Relaxed crystal structures

Sb2Se3 (Pnma), relaxed in PBE:
{"group": "Pnma", "cell": {"a": 12.851, "b": 4.031, "c": 11.552}, "sites": [["Sb", "4c", 0.0362, 0.25, 0.168], ["Sb", "4c", 0.3629, 0.25, 0.9631], ["Se", "4c", 0.0474, 0.25, 0.6327], ["Se", "4c", 0.2039, 0.25, 0.3093], ["Se", "4c", 0.3726, 0.25, 0.5476]]}

Dy2Se3 (Pnma), relaxed in PBE:
{"group": "Pnma", "cell": {"a": 11.152, "b": 4.026, "c": 10.982}, "sites": [["Dy", "4c", 0.9871, 0.25, 0.1875], ["Dy", "4c", 0.3062, 0.25, 0.9986], ["Se", "4c", 0.0446, 0.25, 0.6254], ["Se", "4c", 0.2263, 0.25, 0.3047], ["Se", "4c", 0.3813, 0.25, 0.5559]]}

Dy2S3 (Pnma), relaxed in PBE:
{"group": "Pnma", "cell": {"a": 10.653, "b": 3.874, "c": 10.48}, "sites": [["Dy", "4c", 0.99, 0.25, 0.1868], ["Dy", "4c", 0.3079, 0.25, 0.9962], ["S", "4c", 0.0458, 0.25, 0.6267], ["S", "4c", 0.2277, 0.25, 0.3043], ["S", "4c", 0.3806, 0.25, 0.5555]]}

La2S3 (Pnma), relaxed in PBE:
{"group": "Pnma", "cell": {"a": 7.627, "b": 4.162, "c": 15.887}, "sites": [["La", "4c", 0.1463, 0.25, 0.2051], ["La", "4c", 0.7641, 0.25, 0.5438], ["S", "4c", 0.0121, 0.25, 0.3906], ["S", "4c", 0.3715, 0.25, 0.5674], ["S", "4c", 0.1455, 0.25, 0.7803]]}

La2SeS2 (Pnma), relaxed in PBE:
{"group": "Pnma", "cell": {"a": 7.787, "b": 4.167, "c": 16.134}, "sites": [["La", "4c", 0.1416, 0.25, 0.2069], ["La", "4c", 0.752, 0.25, 0.5425], ["Se", "4c", 0.0079, 0.25, 0.3903], ["S", "4c", 0.374, 0.25, 0.5689], ["S", "4c", 0.1488, 0.25, 0.7816]]}

La2S3 (Pnma), relaxed in PBE:
{"group": "Pnma", "cell": {"a": 11.198, "b": 4.136, "c": 10.936}, "sites": [["La", "4c", 0.9931, 0.25, 0.1856], ["La", "4c", 0.3102, 0.25, -0.0077], ["S", "4c", 0.0477, 0.25, 0.6273], ["S", "4c", 0.2289, 0.25, 0.301], ["S", "4c", 0.3791, 0.25, 0.5552]]}

LaScS3 (Pnma), relaxed in PBE:
{"group": "Pnma", "cell": {"a": 8.108, "b": 3.957, "c": 13.512}, "sites": [["La", "4c", 0.4174, 0.25, 0.8263], ["Sc", "4c", 0.1609, 0.25, 0.0544], ["S", "4c", 0.3082, 0.25, 0.217], ["S", "4c", 0.1579, 0.25, 0.485], ["S", "4c", 0.0194, 0.25, 0.8866]]}

BaHfS3 (Pnma), relaxed in PBE:
{"group": "Pnma", "cell": {"a": 8.821, "b": 3.875, "c": 14.432}, "sites": [["Ba", "4c", 0.4387, 0.25, 0.8245], ["Hf", "4c", 0.1638, 0.25, 0.0578], ["S", "4c", 0.2806, 0.25, 0.211], ["S", "4c", 0.1726, 0.25, 0.4945], ["S", "4c", 0.0201, 0.25, 0.8976]]}

LaBiS3 (Pnma), relaxed in PBE:
{"group": "Pnma", "cell": {"a": 11.668, "b": 4.04, "c": 10.82}, "sites": [["Bi", "4c", 1.0225, 0.25, 0.1944], ["La", "4c", 0.3121, 0.25, 0.0022], ["S", "4c", 0.041, 0.25, 0.6265], ["S", "4c", 0.2209, 0.25, 0.3077], ["S", "4c", 0.3761, 0.25, 0.5486]]}
